Relaxed structures: I41/amd Mo2N(101) on P63/mmc BN(0001)

3 cells of Mo2N(101) on 11 of BN(0001), with [010] along [1-100]; the film is strained by +2.1% and +1.8% in the plane and −1.1% along its normal. The learned potential PET-MAD placed the film on the substrate, for up to three pairs of terminations. DFT then relaxed up to 6 Å on each side of the interface, with the rest of the substrate held and the rest of the film rigid, and the same atoms of each slab alone.

The interface (66 B, 48 Mo and 90 N atoms), relaxed in r2SCAN+rVV10:
204
Lattice="0 4.3341 0 -13.7626 -2.1671 0 0 0 46.08" pbc="T T F"
N -12.495 -1.444 6.802
N -9.993 -1.444 6.802
B -13.746 -0.722 6.802
B -11.244 -0.722 6.802
B -8.741 -0.722 6.802
B -6.239 -0.722 6.802
N -13.746 0.723 6.802
N -11.244 0.723 6.802
N -8.742 0.723 6.802
N -6.239 0.723 6.802
N -3.737 0.723 6.802
N -1.235 0.723 6.802
B -12.495 1.445 6.802
B -9.992 1.445 6.802
B -7.49 1.445 6.802
B -4.988 1.445 6.802
B -2.486 1.445 6.802
N -7.49 2.89 6.802
N -4.988 2.89 6.802
N -2.486 2.89 6.802
B -3.737 3.612 6.802
B -1.234 3.612 6.802
B -12.521 -1.454 10.125
B -10.019 -1.454 10.125
N -11.27 -0.732 10.125
N -8.768 -0.732 10.125
N -6.266 -0.732 10.125
B -11.27 0.713 10.125
B -8.768 0.713 10.125
B -6.265 0.713 10.125
B -3.763 0.713 10.125
B -1.261 0.713 10.125
N -12.521 1.436 10.125
N -10.019 1.436 10.125
N -7.517 1.436 10.125
N -5.014 1.436 10.125
N -2.512 1.436 10.125
N -0.01 1.436 10.125
B -7.516 2.88 10.125
B -5.014 2.88 10.125
B -2.512 2.88 10.125
B -0.01 2.88 10.125
N -3.763 3.603 10.125
N -1.261 3.603 10.125
N -12.511 -1.445 13.494
N -10.009 -1.445 13.494
B -11.26 -0.722 13.494
B -8.758 -0.722 13.494
B -6.256 -0.722 13.494
N -11.26 0.722 13.494
N -8.758 0.722 13.494
N -6.256 0.722 13.494
N -3.753 0.722 13.494
N -1.251 0.722 13.494
B -12.511 1.445 13.494
B -10.009 1.445 13.494
B -7.507 1.445 13.494
B -5.005 1.445 13.494
B -2.502 1.445 13.494
B 0 1.445 13.494
N -7.507 2.889 13.494
N -5.005 2.889 13.494
N -2.502 2.889 13.494
N 0 2.889 13.494
B -3.753 3.612 13.494
B -1.251 3.612 13.494
B -12.511 -1.445 16.729
B -10.009 -1.445 16.729
N -11.26 -0.722 16.729
N -8.758 -0.722 16.729
N -6.256 -0.722 16.729
B -11.26 0.722 16.729
B -8.758 0.722 16.729
B -6.256 0.722 16.729
B -3.753 0.722 16.729
B -1.251 0.722 16.729
N -12.511 1.445 16.729
N -10.009 1.445 16.729
N -7.507 1.445 16.729
N -5.005 1.445 16.729
N -2.502 1.445 16.729
N 0 1.445 16.729
B -7.507 2.889 16.729
B -5.005 2.889 16.729
B -2.502 2.889 16.729
B 0 2.889 16.729
N -3.753 3.612 16.729
N -1.251 3.612 16.729
N -12.486 -1.443 19.952
N -9.985 -1.443 19.988
B -13.739 -0.72 19.966
B -11.235 -0.719 19.971
B -8.733 -0.722 20.03
N -13.738 0.725 19.963
N -11.234 0.727 19.964
N -8.734 0.722 20.033
N -1.228 0.725 19.991
B -12.487 1.447 19.95
B -9.982 1.447 19.989
B -2.478 1.448 20.029
N -2.478 2.893 20.031
B -1.228 3.615 19.998
B -6.232 -0.716 20.081
N -6.231 0.728 20.079
N -3.727 0.724 20.068
B -7.483 1.447 20.07
B -4.979 1.447 20.085
N -7.481 2.892 20.065
N -4.983 2.892 20.086
B -3.731 3.612 20.069
N -11.205 -0.735 23.01
B -12.458 -1.439 23.089
N -13.702 -0.724 23.111
B -13.716 0.716 23.141
B -11.21 0.69 23.134
N -12.453 1.441 23.177
N -1.186 3.608 23.163
B -9.984 -1.447 23.333
B -8.708 0.716 23.33
B -1.173 0.708 23.268
N -9.981 1.434 23.339
N -7.474 1.424 23.264
B -7.475 2.848 23.329
N -3.707 3.601 23.324
N -8.717 -0.731 23.367
B -3.713 0.7 23.392
N -2.434 1.436 23.41
B -2.438 2.904 23.386
N -6.22 -0.753 23.49
N -4.939 1.434 23.486
B -4.944 2.872 23.466
B -6.228 0.721 23.667
Mo -11.29 1.551 25.522
Mo -6.966 -0.592 25.65
Mo -2.546 1.599 25.724
Mo -5.863 1.466 26.501
N -13.017 1.558 26.486
Mo -1.324 3.603 26.515
Mo -10.407 -0.657 26.576
N -8.429 -0.652 27.032
Mo -13.392 -0.643 27.208
N -3.884 1.533 27.219
Mo -4.251 -0.639 27.265
Mo -8.774 1.504 27.302
N -11.557 -0.65 28.183
N -6.875 1.517 28.224
N -2.36 3.682 28.222
Mo -11.683 1.488 28.256
Mo -6.799 -0.68 28.374
Mo -2.103 1.483 28.379
Mo -9.637 -0.651 29.147
Mo -5.006 1.506 29.16
Mo -0.49 3.669 29.183
Mo -12.652 -0.658 29.962
Mo -8.059 1.531 29.985
Mo -3.473 3.694 29.998
N -10.759 -0.647 30.934
N -6.171 1.52 30.934
N -1.584 3.687 30.934
Mo -6.108 -0.654 31.001
Mo -10.695 1.513 31.001
Mo -1.52 1.513 31.001
N -13.427 -0.713 31.948
Mo -8.906 -0.718 31.884
Mo -13.493 1.449 31.884
Mo -4.318 1.449 31.884
N -8.84 1.455 31.948
N -4.252 3.622 31.948
Mo -11.566 -0.73 32.9
Mo -6.978 1.437 32.9
Mo -2.391 3.604 32.9
Mo -5.497 -0.654 33.691
Mo -10.084 1.513 33.691
Mo -0.909 1.513 33.691
N -12.786 -0.666 34.659
Mo -8.165 -0.654 34.707
Mo -12.753 1.513 34.707
N -8.198 1.501 34.659
Mo -3.578 1.513 34.707
N -3.611 3.668 34.659
Mo -10.891 -0.709 35.64
N -6.311 -0.739 35.605
N -10.899 1.428 35.605
N -1.724 1.428 35.605
Mo -6.304 1.458 35.64
Mo -1.716 3.625 35.64
Mo -13.655 -0.703 36.587
Mo -4.48 -0.703 36.587
Mo -9.068 1.464 36.587
Mo -7.466 -0.695 37.469
Mo -12.054 1.472 37.469
Mo -2.879 1.472 37.469
Mo -10.186 -0.701 38.27
Mo -5.598 1.466 38.27
Mo -1.011 3.634 38.27
N -5.671 -0.703 38.418
N -10.259 1.464 38.418
N -1.084 1.464 38.418
Mo -13.006 -0.699 39.08
Mo -8.418 1.468 39.08
Mo -3.83 3.635 39.08
N -8.417 -0.706 39.299
N -13.004 1.462 39.299
N -3.829 1.461 39.299

The strained slab of I41/amd Mo2N(101) alone (48 Mo and 24 N atoms), relaxed in r2SCAN+rVV10:
72
Lattice="0 4.3341 0 -13.7626 -2.1671 0 0 0 26.88" pbc="T T F"
Mo -6.71 -0.638 6.622
Mo -11.298 1.529 6.622
Mo -2.124 1.53 6.623
Mo -10.333 -0.628 7.54
Mo -5.745 1.541 7.54
Mo -1.158 3.706 7.54
N -8.308 -0.643 7.768
N -12.896 1.524 7.769
N -3.721 1.525 7.771
Mo -13.311 -0.642 8.195
Mo -4.136 -0.642 8.195
Mo -8.723 1.524 8.195
N -11.462 -0.638 9.199
Mo -6.764 -0.638 9.249
Mo -11.35 1.528 9.249
N -6.874 1.53 9.199
Mo -2.174 1.528 9.249
N -2.287 3.697 9.199
Mo -9.599 -0.648 10.16
Mo -5.011 1.519 10.16
Mo -0.424 3.685 10.16
Mo -12.644 -0.636 10.933
Mo -8.056 1.532 10.934
Mo -3.469 3.699 10.934
N -10.752 -0.624 11.891
N -6.164 1.543 11.891
N -1.577 3.71 11.891
Mo -6.101 -0.63 11.958
Mo -10.688 1.536 11.958
Mo -1.513 1.536 11.958
Mo -8.899 -0.695 12.841
Mo -13.486 1.472 12.841
Mo -4.311 1.472 12.841
N -13.42 -0.689 12.905
N -8.833 1.478 12.905
N -4.245 3.645 12.905
Mo -11.559 -0.707 13.857
Mo -6.971 1.46 13.857
Mo -2.384 3.627 13.857
Mo -5.49 -0.631 14.648
Mo -10.077 1.536 14.648
Mo -0.902 1.536 14.648
N -12.778 -0.643 15.616
N -8.191 1.524 15.616
N -3.603 3.691 15.616
Mo -8.158 -0.631 15.664
Mo -12.746 1.536 15.664
Mo -3.571 1.536 15.664
Mo -10.884 -0.686 16.597
N -6.304 -0.716 16.562
N -10.892 1.451 16.562
Mo -6.296 1.481 16.597
N -1.717 1.451 16.562
Mo -1.709 3.648 16.597
Mo -13.648 -0.68 17.544
Mo -4.473 -0.68 17.544
Mo -9.061 1.487 17.544
Mo -7.459 -0.672 18.426
Mo -12.047 1.495 18.426
Mo -2.872 1.496 18.426
Mo -10.179 -0.678 19.227
Mo -5.591 1.49 19.227
Mo -1.004 3.657 19.227
N -5.664 -0.68 19.375
N -10.252 1.487 19.375
N -1.077 1.487 19.375
Mo -12.998 -0.676 20.038
Mo -8.411 1.491 20.038
Mo -3.823 3.658 20.038
N -8.409 -0.683 20.256
N -12.997 1.485 20.256
N -3.822 1.485 20.256

The interface (66 B, 48 Mo and 90 N atoms), relaxed in r2SCAN+rVV10:
204
Lattice="0 4.3341 0 -13.7626 -2.1671 0 0 0 46.08" pbc="T T F"
N -12.495 -1.444 6.608
N -9.993 -1.444 6.608
B -13.746 -0.722 6.609
B -11.244 -0.722 6.609
B -8.741 -0.722 6.609
B -6.239 -0.722 6.609
N -13.746 0.723 6.608
N -11.244 0.723 6.608
N -8.742 0.723 6.608
N -6.239 0.723 6.608
N -3.737 0.723 6.608
N -1.235 0.723 6.608
B -12.495 1.445 6.609
B -9.992 1.445 6.609
B -7.49 1.445 6.609
B -4.988 1.445 6.609
B -2.486 1.445 6.609
N -7.49 2.89 6.608
N -4.988 2.89 6.608
N -2.486 2.89 6.608
B -3.737 3.612 6.609
B -1.234 3.612 6.609
B -12.521 -1.454 9.931
B -10.019 -1.454 9.931
N -11.27 -0.732 9.931
N -8.768 -0.732 9.931
N -6.266 -0.732 9.931
B -11.27 0.713 9.931
B -8.768 0.713 9.931
B -6.265 0.713 9.931
B -3.763 0.713 9.931
B -1.261 0.713 9.931
N -12.521 1.436 9.931
N -10.019 1.436 9.931
N -7.517 1.436 9.931
N -5.014 1.436 9.931
N -2.512 1.436 9.931
N -0.01 1.436 9.931
B -7.516 2.88 9.931
B -5.014 2.88 9.931
B -2.512 2.88 9.931
B -0.01 2.88 9.931
N -3.763 3.603 9.931
N -1.261 3.603 9.931
N -12.511 -1.445 13.3
N -10.009 -1.445 13.3
B -11.26 -0.722 13.3
B -8.758 -0.722 13.3
B -6.256 -0.722 13.3
N -11.26 0.722 13.3
N -8.758 0.722 13.3
N -6.256 0.722 13.3
N -3.753 0.722 13.3
N -1.251 0.722 13.3
B -12.511 1.445 13.3
B -10.009 1.445 13.3
B -7.507 1.445 13.3
B -5.005 1.445 13.3
B -2.502 1.445 13.3
B 0 1.445 13.3
N -7.507 2.889 13.3
N -5.005 2.889 13.3
N -2.502 2.889 13.3
N 0 2.889 13.3
B -3.753 3.612 13.3
B -1.251 3.612 13.3
B -12.511 -1.445 16.536
B -10.009 -1.445 16.536
N -11.26 -0.722 16.536
N -8.758 -0.722 16.536
N -6.256 -0.722 16.536
B -11.26 0.722 16.536
B -8.758 0.722 16.536
B -6.256 0.722 16.536
B -3.753 0.722 16.536
B -1.251 0.722 16.536
N -12.511 1.445 16.536
N -10.009 1.445 16.536
N -7.507 1.445 16.536
N -5.005 1.445 16.536
N -2.502 1.445 16.536
N 0 1.445 16.536
B -7.507 2.889 16.536
B -5.005 2.889 16.536
B -2.502 2.889 16.536
B 0 2.889 16.536
N -3.753 3.612 16.536
N -1.251 3.612 16.536
N -12.526 -1.445 19.773
N -10.023 -1.446 19.792
B -11.274 -0.724 19.777
B -8.771 -0.725 19.828
N -11.271 0.721 19.772
N -8.769 0.72 19.824
N -1.264 0.722 19.823
B -12.523 1.444 19.779
B -10.02 1.444 19.796
B -0.014 1.446 19.792
N -0.013 2.89 19.788
B -1.264 3.611 19.825
B -6.268 -0.724 19.889
N -6.27 0.721 19.891
N -3.767 0.723 19.886
B -7.52 1.444 19.857
B -5.018 1.444 19.898
B -2.515 1.445 19.86
N -7.519 2.888 19.86
N -5.016 2.888 19.901
N -2.516 2.89 19.858
B -3.766 3.612 19.882
B -11.294 0.717 22.949
N -12.542 1.437 22.881
B -12.54 -1.459 22.96
B -10.035 -1.453 23.004
N -11.289 -0.731 22.986
N -8.785 -0.733 23.032
N -10.04 1.435 22.996
N -0.026 1.437 23.047
B -0.025 2.887 23.012
B -8.799 0.705 23.129
B -1.281 0.714 23.094
N -2.53 1.435 23.129
N -1.277 3.605 23.09
B -7.544 2.892 23.231
B -2.511 2.872 23.222
N -6.285 -0.733 23.255
B -6.281 0.708 23.3
B -3.775 0.729 23.323
N -7.547 1.434 23.344
N -5.037 1.435 23.282
B -5.039 2.874 23.355
N -3.765 3.601 23.431
N -8.075 -0.8 25.874
N -12.661 1.361 25.874
N -3.514 1.365 25.88
Mo -8.092 1.364 26.038
Mo -3.538 3.529 26.009
Mo -12.665 -0.812 26.055
N -10.801 -0.803 26.724
N -6.209 1.362 26.743
N -1.667 3.527 26.709
Mo -6.237 -0.808 26.866
Mo -10.827 1.361 26.859
Mo -1.682 1.361 26.861
Mo -13.656 1.365 27.649
Mo -9.011 -0.813 27.667
Mo -4.416 1.356 27.679
Mo -11.989 -0.816 28.596
Mo -7.385 1.351 28.597
Mo -2.787 3.518 28.625
Mo -1.104 1.357 29.447
N -10.133 -0.817 29.549
Mo -5.698 -0.809 29.451
Mo -10.277 1.36 29.454
N -5.529 1.349 29.559
N -0.931 3.513 29.565
Mo -8.239 -0.802 30.438
Mo -12.797 1.364 30.444
N -13.011 -0.799 30.469
N -8.426 1.367 30.475
Mo -3.638 1.364 30.452
N -3.844 3.536 30.475
Mo -11.108 -0.768 31.411
Mo -6.521 1.399 31.411
Mo -1.933 3.566 31.411
Mo -9.626 1.323 32.201
Mo -0.451 1.323 32.201
Mo -5.039 3.49 32.201
N -12.359 -0.851 33.151
Mo -7.708 -0.844 33.218
Mo -12.295 1.323 33.218
N -7.771 1.316 33.151
Mo -3.12 1.323 33.218
N -3.184 3.483 33.151
Mo -10.506 -0.78 34.101
Mo -5.918 1.387 34.101
Mo -1.331 3.554 34.101
N -5.852 -0.785 34.165
N -10.44 1.382 34.165
N -1.265 1.382 34.165
Mo -13.117 -0.784 35.129
Mo -8.53 1.383 35.129
Mo -3.942 3.55 35.129
Mo -7.023 -0.794 35.876
Mo -11.61 1.373 35.876
Mo -2.435 1.373 35.876
Mo -9.807 -0.794 36.817
N -5.165 -0.793 36.826
N -9.753 1.374 36.826
Mo -5.219 1.373 36.817
N -0.578 1.374 36.826
Mo -0.632 3.54 36.817
Mo -12.458 -0.789 37.827
Mo -7.87 1.378 37.827
Mo -3.283 3.545 37.827
N -8.242 -0.788 38.282
N -12.83 1.379 38.282
N -3.655 1.379 38.282
Mo -6.25 -0.8 38.488
Mo -10.837 1.367 38.488
Mo -1.662 1.367 38.488
Mo -9.824 -0.794 39.429
Mo -5.237 1.373 39.429
Mo -0.649 3.541 39.429

The strained slab of I41/amd Mo2N(101) alone (48 Mo and 24 N atoms), relaxed in r2SCAN+rVV10:
72
Lattice="0 4.3341 0 -13.7626 -2.1671 0 0 0 26.88" pbc="T T F"
N -8.025 -0.795 6.675
N -12.612 1.372 6.675
N -3.437 1.373 6.675
Mo -12.622 -0.799 6.88
Mo -8.035 1.368 6.88
Mo -3.447 3.535 6.88
N -10.757 -0.797 7.535
N -6.169 1.37 7.535
N -1.582 3.537 7.536
Mo -6.2 -0.796 7.671
Mo -10.788 1.371 7.671
Mo -1.613 1.371 7.671
Mo -8.978 -0.799 8.482
Mo -13.565 1.369 8.482
Mo -4.39 1.368 8.482
Mo -11.948 -0.805 9.415
Mo -7.36 1.362 9.415
Mo -2.773 3.529 9.415
Mo -5.657 -0.798 10.261
Mo -10.244 1.367 10.261
Mo -1.069 1.369 10.261
N -10.091 -0.815 10.361
N -5.504 1.355 10.361
N -0.916 3.522 10.361
Mo -8.193 -0.787 11.249
Mo -12.781 1.379 11.249
Mo -3.606 1.379 11.249
N -12.977 -0.783 11.282
N -8.389 1.387 11.282
N -3.802 3.552 11.282
Mo -11.073 -0.756 12.223
Mo -6.486 1.412 12.223
Mo -1.898 3.579 12.223
Mo -9.592 1.335 13.013
Mo -0.416 1.335 13.013
Mo -5.004 3.502 13.013
N -12.324 -0.839 13.963
Mo -7.673 -0.832 14.03
Mo -12.26 1.335 14.03
N -7.737 1.328 13.963
Mo -3.085 1.335 14.03
N -3.149 3.495 13.963
Mo -10.471 -0.768 14.913
Mo -5.883 1.4 14.913
Mo -1.296 3.567 14.913
N -5.818 -0.773 14.977
N -10.405 1.394 14.977
N -1.23 1.394 14.977
Mo -13.082 -0.772 15.941
Mo -8.495 1.395 15.941
Mo -3.908 3.562 15.941
Mo -6.988 -0.782 16.688
Mo -11.575 1.385 16.688
Mo -2.4 1.385 16.688
Mo -9.772 -0.782 17.629
N -5.13 -0.781 17.638
N -9.718 1.386 17.638
Mo -5.184 1.385 17.629
N -0.543 1.386 17.638
Mo -0.597 3.552 17.629
Mo -12.423 -0.777 18.639
Mo -7.836 1.39 18.639
Mo -3.248 3.557 18.639
N -8.208 -0.776 19.093
N -12.795 1.391 19.093
N -3.62 1.391 19.093
Mo -6.215 -0.788 19.3
Mo -10.803 1.379 19.3
Mo -1.627 1.379 19.3
Mo -9.789 -0.781 20.241
Mo -5.202 1.386 20.241
Mo -0.614 3.553 20.241

The interface (66 B, 48 Mo and 90 N atoms), relaxed in r2SCAN+rVV10:
204
Lattice="0 4.3341 0 -13.7626 -2.1671 0 0 0 46.08" pbc="T T F"
N -12.495 -1.444 6.542
N -9.993 -1.444 6.542
B -13.746 -0.722 6.543
B -11.244 -0.722 6.543
B -8.741 -0.722 6.543
B -6.239 -0.722 6.543
N -13.746 0.723 6.542
N -11.244 0.723 6.542
N -8.742 0.723 6.542
N -6.239 0.723 6.542
N -3.737 0.723 6.542
N -1.235 0.723 6.542
B -12.495 1.445 6.543
B -9.992 1.445 6.543
B -7.49 1.445 6.543
B -4.988 1.445 6.543
B -2.486 1.445 6.543
N -7.49 2.89 6.542
N -4.988 2.89 6.542
N -2.486 2.89 6.542
B -3.737 3.612 6.543
B -1.234 3.612 6.543
B -12.521 -1.454 9.866
B -10.019 -1.454 9.866
N -11.27 -0.732 9.866
N -8.768 -0.732 9.866
N -6.266 -0.732 9.866
B -11.27 0.713 9.866
B -8.768 0.713 9.866
B -6.265 0.713 9.866
B -3.763 0.713 9.866
B -1.261 0.713 9.866
N -12.521 1.436 9.866
N -10.019 1.436 9.866
N -7.517 1.436 9.866
N -5.014 1.436 9.866
N -2.512 1.436 9.866
N -0.01 1.436 9.866
B -7.516 2.88 9.866
B -5.014 2.88 9.866
B -2.512 2.88 9.866
B -0.01 2.88 9.866
N -3.763 3.603 9.866
N -1.261 3.603 9.866
N -12.511 -1.445 13.234
N -10.009 -1.445 13.234
B -11.26 -0.722 13.234
B -8.758 -0.722 13.234
B -6.256 -0.722 13.234
N -11.26 0.722 13.234
N -8.758 0.722 13.234
N -6.256 0.722 13.234
N -3.753 0.722 13.234
N -1.251 0.722 13.234
B -12.511 1.445 13.234
B -10.009 1.445 13.234
B -7.507 1.445 13.234
B -5.005 1.445 13.234
B -2.502 1.445 13.234
B 0 1.445 13.234
N -7.507 2.889 13.234
N -5.005 2.889 13.234
N -2.502 2.889 13.234
N 0 2.889 13.234
B -3.753 3.612 13.234
B -1.251 3.612 13.234
B -12.511 -1.445 16.47
B -10.009 -1.445 16.47
N -11.26 -0.722 16.47
N -8.758 -0.722 16.47
N -6.256 -0.722 16.47
B -11.26 0.722 16.47
B -8.758 0.722 16.47
B -6.256 0.722 16.47
B -3.753 0.722 16.47
B -1.251 0.722 16.47
N -12.511 1.445 16.47
N -10.009 1.445 16.47
N -7.507 1.445 16.47
N -5.005 1.445 16.47
N -2.502 1.445 16.47
N 0 1.445 16.47
B -7.507 2.889 16.47
B -5.005 2.889 16.47
B -2.502 2.889 16.47
B 0 2.889 16.47
N -3.753 3.612 16.47
N -1.251 3.612 16.47
N -10.03 -1.467 19.706
B -11.281 -0.745 19.737
B -8.78 -0.744 19.701
B -6.279 -0.744 19.734
N -11.285 0.699 19.739
N -8.784 0.701 19.699
N -6.282 0.701 19.735
B -10.035 1.423 19.711
B -7.533 1.423 19.708
N -7.529 2.867 19.706
N -12.532 -1.467 19.776
N -3.778 0.7 19.808
N -1.273 0.702 19.837
B -12.536 1.422 19.776
B -5.03 1.421 19.771
B -2.526 1.422 19.829
B -0.021 1.421 19.805
N -5.028 2.866 19.773
N -2.526 2.867 19.835
N -0.024 2.866 19.813
B -3.777 3.59 19.801
B -1.274 3.591 19.831
N -8.814 -0.764 22.801
B -10.061 -1.482 22.899
B -8.817 0.673 22.879
N -10.063 1.404 22.929
N -7.566 1.399 22.946
B -7.57 2.847 22.901
N -11.312 -0.765 22.977
N -6.316 -0.768 22.967
B -11.315 0.679 22.984
B -6.308 0.678 22.974
N -12.562 1.4 23.042
N -5.059 1.399 23.003
B -12.542 -1.498 23.137
B -5.076 2.835 23.102
B -3.814 0.69 23.203
N -2.556 1.396 23.196
N -1.304 3.564 23.248
B -1.309 0.673 23.338
B -2.548 2.835 23.265
B -0.042 2.862 23.273
N -3.82 3.562 23.325
N -0.026 1.398 23.397
N -8.699 -0.84 25.79
N -13.387 1.339 25.808
N -4.149 1.334 25.787
Mo -13.753 -0.836 25.88
Mo -8.887 1.331 25.947
Mo -4.346 3.502 25.887
Mo -2.336 1.332 26.739
Mo -6.958 -0.833 26.774
Mo -11.603 1.332 26.754
Mo -9.989 -0.828 27.383
Mo -5.334 1.337 27.419
Mo -0.706 3.504 27.533
Mo -8.158 1.329 28.33
Mo -3.588 3.499 28.32
Mo -12.709 -0.833 28.421
N -8.132 -0.839 28.467
N -12.632 1.339 28.492
N -3.513 1.334 28.473
N -10.836 -0.848 29.415
N -6.309 1.334 29.443
N -1.76 3.496 29.449
Mo -6.221 -0.84 29.474
Mo -10.762 1.321 29.468
Mo -1.626 1.325 29.482
Mo -9.001 -0.843 30.398
Mo -13.65 1.318 30.361
Mo -4.449 1.314 30.375
Mo -12.074 -0.828 31.185
Mo -7.487 1.339 31.185
Mo -2.899 3.506 31.185
N -10.219 -0.821 32.135
N -5.632 1.346 32.135
N -1.044 3.513 32.135
Mo -5.568 -0.828 32.202
Mo -10.155 1.339 32.202
Mo -0.98 1.339 32.202
N -12.888 -0.887 33.149
Mo -8.366 -0.893 33.085
Mo -12.954 1.274 33.085
N -8.3 1.28 33.149
Mo -3.779 1.274 33.085
N -3.713 3.447 33.149
Mo -11.026 -0.905 34.101
Mo -6.439 1.262 34.101
Mo -1.851 3.429 34.101
Mo -9.505 1.318 34.9
Mo -0.33 1.318 34.9
Mo -4.917 3.485 34.9
N -12.215 -0.872 35.841
Mo -7.745 -0.871 35.772
Mo -12.333 1.296 35.772
N -7.627 1.295 35.841
Mo -3.158 1.296 35.772
N -3.04 3.462 35.841
N -5.888 -0.898 36.789
N -10.476 1.269 36.789
N -1.301 1.269 36.789
Mo -10.357 -0.889 36.926
Mo -5.769 1.278 36.926
Mo -1.182 3.445 36.926
Mo -13.136 -0.9 37.799
Mo -8.549 1.267 37.799
Mo -3.961 3.434 37.799
Mo -6.986 -0.888 38.524
Mo -11.573 1.279 38.524
Mo -2.398 1.279 38.524
Mo -9.596 -0.887 39.295
Mo -5.008 1.279 39.295
Mo -0.421 3.447 39.295
N -9.829 1.271 39.494
N -0.654 1.271 39.494
N -5.241 3.438 39.494

The strained slab of I41/amd Mo2N(101) alone (48 Mo and 24 N atoms), relaxed in r2SCAN+rVV10:
72
Lattice="0 4.3341 0 -13.7626 -2.1671 0 0 0 26.88" pbc="T T F"
N -8.75 -0.864 6.584
N -13.338 1.303 6.584
N -4.163 1.303 6.584
Mo -13.541 -0.862 6.76
Mo -8.953 1.305 6.76
Mo -4.366 3.472 6.76
Mo -7.006 -0.862 7.569
Mo -11.593 1.306 7.569
Mo -2.418 1.305 7.569
Mo -9.995 -0.856 8.228
Mo -5.407 1.311 8.228
Mo -0.82 3.478 8.228
Mo -12.791 -0.861 9.121
Mo -8.203 1.306 9.121
Mo -3.616 3.473 9.121
N -8.146 -0.858 9.272
N -12.733 1.309 9.272
N -3.558 1.309 9.272
N -10.935 -0.862 10.228
N -6.347 1.305 10.228
N -1.76 3.472 10.228
Mo -6.253 -0.866 10.292
Mo -10.841 1.301 10.292
Mo -1.666 1.301 10.292
Mo -9.074 -0.879 11.183
Mo -13.662 1.288 11.183
Mo -4.487 1.288 11.183
Mo -12.115 -0.852 11.985
Mo -7.527 1.315 11.985
Mo -2.94 3.482 11.985
N -10.26 -0.845 12.935
N -5.672 1.322 12.935
N -1.085 3.489 12.935
Mo -5.609 -0.852 13.001
Mo -10.196 1.315 13.001
Mo -1.021 1.315 13.001
N -12.928 -0.911 13.949
Mo -8.407 -0.916 13.884
Mo -12.994 1.251 13.884
N -8.341 1.256 13.949
Mo -3.819 1.251 13.884
N -3.753 3.424 13.949
Mo -11.067 -0.928 14.901
Mo -6.479 1.239 14.901
Mo -1.892 3.406 14.901
Mo -9.546 1.294 15.7
Mo -0.37 1.294 15.7
Mo -4.958 3.461 15.7
N -12.256 -0.895 16.64
Mo -7.786 -0.895 16.572
Mo -12.373 1.272 16.572
N -7.668 1.272 16.64
Mo -3.199 1.272 16.572
N -3.08 3.439 16.64
N -5.929 -0.922 17.588
N -10.516 1.245 17.588
N -1.341 1.245 17.588
Mo -10.398 -0.913 17.726
Mo -5.81 1.255 17.726
Mo -1.222 3.422 17.726
Mo -13.177 -0.923 18.599
Mo -8.589 1.244 18.599
Mo -4.002 3.411 18.599
Mo -7.026 -0.912 19.324
Mo -11.614 1.255 19.324
Mo -2.439 1.255 19.324
Mo -9.636 -0.911 20.094
Mo -5.049 1.256 20.094
Mo -0.461 3.423 20.094
N -9.87 1.248 20.294
N -0.695 1.248 20.294
N -5.282 3.415 20.294
